Relaxed crystal structures

MgGeO3 (R3c), relaxed in r2SCAN+rVV10:
{"group": "R3c", "cell": {"a": 4.981, "c": 13.109}, "sites": [["Mg", "6a", 0, 0, 0.288], ["Ge", "6a", 0, 0, 0.0006], ["O", "18b", 0.0522, 0.3488, 0.0684]]}

Mg3WO6 (R3), relaxed in r2SCAN+rVV10:
{"group": "R3", "cell": {"a": 5.116, "c": 13.783}, "sites": [["W", "3a", 0, 0, 0], ["Mg", "3a", 0, 0, 0.2942], ["Mg", "3a", 0, 0, 0.5078], ["Mg", "3a", 0, 0, 0.7959], ["O", "9b", 0.034, 0.3349, 0.0674], ["O", "9b", 0.6294, 0.955, 0.5733]]}

Mg2HfTiO6 (R3), relaxed in r2SCAN+rVV10:
{"group": "R3", "cell": {"a": 5.155, "c": 13.915}, "sites": [["Ti", "3a", 0, 0, 0], ["Mg", "3a", 0, 0, 0.2887], ["Hf", "3a", 0, 0, 0.5016], ["Mg", "3a", 0, 0, 0.7895], ["O", "9b", 0.036, 0.3432, 0.0614], ["O", "9b", 0.6334, 0.959, 0.5646]]}

Mg2ScTaO6 (R3), relaxed in r2SCAN+rVV10:
{"group": "R3", "cell": {"a": 5.19, "c": 14.007}, "sites": [["Ta", "3a", 0, 0, 0], ["Mg", "3a", 0, 0, 0.2916], ["Sc", "3a", 0, 0, 0.5049], ["Mg", "3a", 0, 0, 0.7924], ["O", "9b", 0.0324, 0.3451, 0.0641], ["O", "9b", 0.6298, 0.9597, 0.568]]}

Mg2ScNbO6 (R3), relaxed in r2SCAN+rVV10:
{"group": "R3", "cell": {"a": 5.191, "c": 14.001}, "sites": [["Nb", "3a", 0, 0, 0], ["Mg", "3a", 0, 0, 0.2895], ["Sc", "3a", 0, 0, 0.5043], ["Mg", "3a", 0, 0, 0.7924], ["O", "9b", 0.032, 0.3454, 0.0621], ["O", "9b", 0.6298, 0.9604, 0.5659]]}

Mg2ScTaO6 (R32), relaxed in r2SCAN+rVV10:
{"group": "R32", "cell": {"a": 5.206, "c": 28.27}, "sites": [["Ta", "6c", 0, 0, 0.0528], ["Mg", "6c", 0, 0, 0.1942], ["Mg", "6c", 0, 0, 0.303], ["Sc", "6c", 0, 0, 0.4512], ["O", "9d", 0.288, 0, 0], ["O", "9e", 0.2976, 0, 0.5], ["O", "18f", 0.7015, 0.0213, 0.2522]]}

Mg2ScTaO6 (R-3), relaxed in r2SCAN+rVV10:
{"group": "R-3", "cell": {"a": 5.213, "c": 27.891}, "sites": [["Ta", "6c", 0, 0, 0.0739], ["Mg", "6c", 0, 0, 0.1784], ["Mg", "6c", 0, 0, 0.3231], ["Sc", "6c", 0, 0, 0.4291], ["O", "18f", 0.0336, 0.3462, 0.042], ["O", "18f", 0.2955, 0.2919, 0.1232]]}
